Relaxed structures: GaAs/AlAs on GaAs0.375P0.625(001)

Each layer is strained to the substrate's lattice, and an alloy is one quasirandom cell.

A superlattice of the two layers (Al6As12Ga6), relaxed in r2SCAN:
24
Lattice="3.9004 0 0 0 3.9004 0 0 0 34.7288" pbc="T T T"
Ga 0 0 0.713
As 1.95 0 2.156
Ga 1.95 1.95 3.598
As 0 1.95 5.042
Ga 0 0 6.485
As 1.95 0 7.929
Ga 1.95 1.95 9.372
As 0 1.95 10.815
Ga 0 0 12.258
As 1.95 0 13.7
Ga 1.95 1.95 15.143
As 0 1.95 16.591
Al 0 0 18.037
As 1.95 0 19.488
Al 1.95 1.95 20.939
As 0 1.95 22.389
Al 0 0 23.84
As 1.95 0 25.291
Al 1.95 1.95 26.742
As 0 1.95 28.193
Al 0 0 29.645
As 1.95 0 31.096
Al 1.95 1.95 32.547
As 0 1.95 33.993
